Relaxed structures: Sn(100) on Al2O3(0001) (corundum structure)

The metal film is strained to fit the substrate, and the learned potential PET-MAD placed it. DFT then relaxed the substrate's upper half and the film's two nearest planes, with the rest of the film rigid.

The strained film alone (48 Sn atoms), relaxed in r2SCAN+rVV10:
48
Lattice="-9.5042 0 0 2.3761 -12.3463 0 0 0 29.3764" pbc="T T F"
Sn 1.339 -9.761 15.249
Sn -4.943 -9.761 15.259
Sn -1.805 -9.753 15.259
Sn -8.067 -6.657 15.266
Sn -1.734 -6.654 15.253
Sn -4.88 -6.642 15.256
Sn -7.732 -3.586 15.269
Sn -4.562 -3.575 15.26
Sn -1.401 -3.583 15.263
Sn -7.667 -0.485 15.256
Sn -4.496 -0.48 15.263
Sn -1.328 -0.482 15.257
Sn -6.515 -9.751 17.942
Sn -6.521 -6.665 17.943
Sn -0.179 -6.667 17.929
Sn -9.286 -0.492 17.945
Sn -0.179 -9.755 17.956
Sn -3.349 -9.747 17.958
Sn -3.347 -6.663 17.953
Sn -6.11 -3.574 17.958
Sn -2.941 -3.578 17.961
Sn 0.223 -3.58 17.958
Sn -6.123 -0.489 17.95
Sn -2.95 -0.492 17.952
Sn -5.395 -9.746 20.843
Sn -2.227 -9.746 20.843
Sn 0.941 -9.746 20.843
Sn -7.573 -6.66 20.843
Sn -4.405 -6.66 20.843
Sn -1.237 -6.66 20.843
Sn -8.167 -3.573 20.843
Sn -4.999 -3.573 20.843
Sn -1.831 -3.573 20.843
Sn -7.177 -0.487 20.843
Sn -4.009 -0.487 20.843
Sn -0.841 -0.487 20.843
Sn -6.187 -9.746 23.777
Sn -3.019 -9.746 23.777
Sn 0.149 -9.746 23.777
Sn -6.781 -6.66 23.777
Sn -3.613 -6.66 23.777
Sn -0.445 -6.66 23.777
Sn -5.791 -3.573 23.777
Sn -2.623 -3.573 23.777
Sn 0.545 -3.573 23.777
Sn -6.385 -0.487 23.777
Sn -3.217 -0.487 23.777
Sn -0.049 -0.487 23.777

The substrate's slab alone (48 Al and 72 O atoms), relaxed in r2SCAN+rVV10:
120
Lattice="-9.5042 0 0 2.3761 -12.3463 0 0 0 29.3764" pbc="T T F"
Al -7.13 -9.605 5.5
Al -2.378 -9.605 5.5
Al -4.754 -5.489 5.5
Al -0.002 -5.489 5.5
Al -7.13 -1.374 5.5
Al -2.378 -1.374 5.5
O -5.559 -12.245 5.658
O -0.807 -12.245 5.658
O -3.252 -11.04 5.658
O 1.5 -11.04 5.658
O -5.45 -9.644 5.659
O -0.698 -9.644 5.659
O -7.935 -8.13 5.658
O -3.183 -8.13 5.658
O -5.628 -6.924 5.658
O -0.876 -6.924 5.658
O -7.826 -5.529 5.659
O -3.074 -5.529 5.659
O -5.559 -4.015 5.658
O -0.807 -4.015 5.658
O -8.004 -2.809 5.658
O -3.252 -2.809 5.658
O -5.45 -1.413 5.659
O -0.698 -1.413 5.659
Al -4.754 -8.233 6.536
Al -0.002 -8.233 6.536
Al -7.13 -4.117 6.536
Al -2.378 -4.117 6.536
Al -4.754 -0.002 6.536
Al -0.002 -0.002 6.536
Al -4.754 -10.976 6.803
Al -0.001 -10.976 6.803
Al -7.13 -6.861 6.803
Al -2.377 -6.861 6.803
Al -4.754 -2.745 6.803
Al -0.001 -2.745 6.803
O -6.394 -11.066 7.804
O -1.641 -11.066 7.804
O -4.011 -9.51 7.804
O 0.742 -9.51 7.804
O -6.231 -8.235 7.804
O -1.479 -8.235 7.804
O -4.017 -6.95 7.804
O 0.735 -6.95 7.804
O -6.387 -5.394 7.804
O -1.635 -5.394 7.804
O -8.607 -4.12 7.804
O -3.855 -4.12 7.804
O -6.393 -2.835 7.804
O -1.641 -2.835 7.804
O -8.763 -1.279 7.804
O -4.011 -1.279 7.804
O -6.231 -0.004 7.804
O -1.479 -0.004 7.804
Al -7.128 -9.603 8.661
Al -2.376 -9.603 8.661
Al -4.752 -5.487 8.661
Al 0 -5.487 8.661
Al -7.128 -1.372 8.661
Al -2.376 -1.372 8.661
Al -4.753 -8.231 9.115
Al 0 -8.231 9.115
Al -7.129 -4.116 9.115
Al -2.376 -4.116 9.115
Al -4.753 -0.001 9.115
Al 0 -0.001 9.115
O -3.111 -10.887 9.988
O 1.641 -10.887 9.988
O -5.65 -9.598 9.988
O -0.898 -9.598 9.988
O -7.873 -8.326 9.988
O -3.121 -8.326 9.988
O -5.487 -6.771 9.988
O -0.735 -6.771 9.988
O -8.026 -5.482 9.988
O -3.274 -5.482 9.988
O -5.497 -4.21 9.988
O -0.745 -4.21 9.988
O -7.863 -2.656 9.988
O -3.111 -2.656 9.988
O -5.65 -1.367 9.988
O -0.898 -1.367 9.988
O -7.873 -0.095 9.988
O -3.121 -0.095 9.988
Al -4.753 -10.975 10.989
Al -0.001 -10.975 10.989
Al -7.129 -6.86 10.989
Al -2.377 -6.86 10.989
Al -4.753 -2.744 10.989
Al -0.001 -2.744 10.989
Al -7.129 -9.604 11.26
Al -2.377 -9.604 11.26
Al -4.753 -5.488 11.26
Al -0.001 -5.488 11.26
Al -7.129 -1.373 11.26
Al -2.377 -1.373 11.26
O -4.058 -12.307 12.133
O 0.695 -12.307 12.133
O -6.254 -10.912 12.133
O -1.502 -10.912 12.133
O -3.948 -9.707 12.133
O 0.804 -9.707 12.133
O -6.434 -8.191 12.133
O -1.681 -8.191 12.133
O -3.878 -6.797 12.133
O 0.874 -6.797 12.133
O -6.324 -5.592 12.133
O -1.572 -5.592 12.133
O -4.058 -4.076 12.133
O 0.695 -4.076 12.133
O -6.254 -2.681 12.133
O -1.502 -2.681 12.133
O -8.7 -1.476 12.133
O -3.948 -1.476 12.133
Al -4.753 -8.232 12.28
Al -0.001 -8.232 12.28
Al -7.129 -4.116 12.28
Al -2.377 -4.116 12.28
Al -4.753 -0.001 12.28
Al -0.001 -0.001 12.28

The strained film alone (48 Sn atoms), relaxed in r2SCAN+rVV10:
48
Lattice="-9.5042 0 0 2.3761 -12.3463 0 0 0 29.3764" pbc="T T F"
Sn -5.063 -9.781 14.803
Sn -1.895 -9.781 14.803
Sn 1.273 -9.781 14.803
Sn -8.187 -6.678 14.8
Sn -5.018 -6.678 14.8
Sn -1.85 -6.678 14.8
Sn -7.835 -3.608 14.803
Sn -4.667 -3.608 14.803
Sn -1.499 -3.608 14.803
Sn -7.791 -0.505 14.8
Sn -4.622 -0.505 14.8
Sn -1.454 -0.505 14.8
Sn -6.616 -9.772 17.493
Sn -3.448 -9.772 17.493
Sn -0.28 -9.772 17.493
Sn -6.636 -6.686 17.491
Sn -3.468 -6.686 17.491
Sn -0.3 -6.686 17.491
Sn -6.22 -3.599 17.493
Sn -3.052 -3.599 17.493
Sn 0.116 -3.599 17.493
Sn -6.24 -0.513 17.491
Sn -3.072 -0.513 17.491
Sn 0.096 -0.513 17.491
Sn -5.531 -9.772 20.376
Sn -2.363 -9.772 20.376
Sn 0.805 -9.772 20.376
Sn -7.709 -6.685 20.376
Sn -4.541 -6.685 20.376
Sn -1.373 -6.685 20.376
Sn -8.303 -3.598 20.376
Sn -5.135 -3.598 20.376
Sn -1.967 -3.598 20.376
Sn -7.313 -0.512 20.376
Sn -4.145 -0.512 20.376
Sn -0.977 -0.512 20.376
Sn -6.323 -9.772 23.309
Sn -3.155 -9.772 23.309
Sn 0.013 -9.772 23.309
Sn -6.917 -6.685 23.309
Sn -3.749 -6.685 23.309
Sn -0.581 -6.685 23.309
Sn -5.927 -3.599 23.309
Sn -2.759 -3.599 23.309
Sn 0.409 -3.599 23.309
Sn -6.521 -0.512 23.309
Sn -3.353 -0.512 23.309
Sn -0.185 -0.512 23.309
